Relaxed surfaces of Rh2Zn2Au (Pmma)

Miller indices refer to the conventional cell with roughly a = 4.3 Å, b = 3.0 Å, c = 21.9 Å. A slab's termination, or an adsorbate's site, needn't be the most stable one. Unless it was free, the lattice is the bulk crystal's, which may come from another functional.

A (001) slab (4 Au, 8 Rh and 8 Zn atoms), relaxed in RPBE:
20
Lattice="3.076 0 0 0 4.3848 0 0 0 34.7701" pbc="T T F"
Au 1.538 3.289 7.312
Au 0 1.096 7.817
Rh 0 3.289 9.837
Zn 1.538 1.096 10.041
Zn 1.538 3.289 11.987
Rh 0 1.096 12.114
Rh 0 3.289 14.141
Zn 1.538 1.096 14.233
Rh 0 1.096 16.35
Zn 1.538 3.289 16.284
Rh 0 3.289 18.42
Zn 1.538 1.096 18.486
Zn 1.538 3.289 20.537
Rh 0 1.096 20.629
Rh 0 3.289 22.656
Zn 1.538 1.096 22.783
Zn 1.538 3.289 24.73
Rh 0 1.096 24.933
Au 0 3.289 26.953
Au 1.538 1.096 27.458

A (001) slab with OH added as an adsorbate (8 Au, 1 H, 1 O, 16 Rh and 16 Zn atoms), relaxed in RPBE with the first 32 atoms held:
42
Lattice="3.076 4.3848 0 -3.076 4.3848 0 0 0 34.7701" pbc="T T F"
Au -1.538 3.289 6.062
Au 1.538 3.289 6.062
Au 0 1.096 6.567
Au 0 5.481 6.567
Rh 0 3.289 8.587
Rh 0 7.673 8.587
Zn -1.538 5.481 8.791
Zn 1.538 5.481 8.791
Zn -1.538 3.289 10.737
Zn 1.538 3.289 10.737
Rh 0 1.096 10.864
Rh 0 5.481 10.864
Rh 0 3.289 12.891
Rh 0 7.673 12.891
Zn -1.538 5.481 12.983
Zn 1.538 5.481 12.983
Zn -1.538 3.289 15.034
Zn 1.538 3.289 15.034
Rh 0 1.096 15.1
Rh 0 5.481 15.1
Rh 0 3.289 17.17
Zn -1.538 5.481 17.236
Zn 1.538 5.481 17.236
Rh 0 7.673 17.17
Zn -1.538 3.289 19.287
Zn 1.538 3.289 19.287
Rh 0 1.096 19.379
Rh 0 5.481 19.379
Rh 0 3.289 21.406
Rh 0 7.673 21.406
Zn -1.538 5.481 21.533
Zn 1.538 5.481 21.533
Zn -1.538 3.289 23.453
Zn 1.538 3.289 23.453
Rh 0 1.099 23.645
Rh 0 5.482 23.872
Au 0 3.266 25.611
Au 0 7.718 25.607
Au -1.482 5.496 26.366
Au 1.482 5.496 26.366
O 0 1.062 28.015
H 0 1.944 28.427

A (001) slab with OH added as an adsorbate (8 Au, 1 H, 1 O, 16 Rh and 16 Zn atoms), relaxed in RPBE with the first 32 atoms held:
42
Lattice="3.076 4.3848 0 -3.076 4.3848 0 0 0 34.7701" pbc="T T F"
Au -1.538 3.289 6.062
Au 1.538 3.289 6.062
Au 0 1.096 6.567
Au 0 5.481 6.567
Rh 0 3.289 8.587
Rh 0 7.673 8.587
Zn -1.538 5.481 8.791
Zn 1.538 5.481 8.791
Zn -1.538 3.289 10.737
Zn 1.538 3.289 10.737
Rh 0 1.096 10.864
Rh 0 5.481 10.864
Rh 0 3.289 12.891
Rh 0 7.673 12.891
Zn -1.538 5.481 12.983
Zn 1.538 5.481 12.983
Zn -1.538 3.289 15.034
Zn 1.538 3.289 15.034
Rh 0 1.096 15.1
Rh 0 5.481 15.1
Rh 0 3.289 17.17
Zn -1.538 5.481 17.236
Zn 1.538 5.481 17.236
Rh 0 7.673 17.17
Zn -1.538 3.289 19.287
Zn 1.538 3.289 19.287
Rh 0 1.096 19.379
Rh 0 5.481 19.379
Rh 0 3.289 21.406
Rh 0 7.673 21.406
Zn -1.538 5.481 21.533
Zn 1.538 5.481 21.533
Zn -1.538 3.261 23.464
Zn 1.538 3.29 23.465
Rh 0.027 1.083 23.715
Rh -0.027 5.468 23.715
Au -0.003 3.279 25.636
Au 0.003 7.663 25.636
Au 1.538 5.467 26.163
Au -1.538 5.483 26.357
O -1.538 5.295 28.423
H -1.538 6.194 28.799
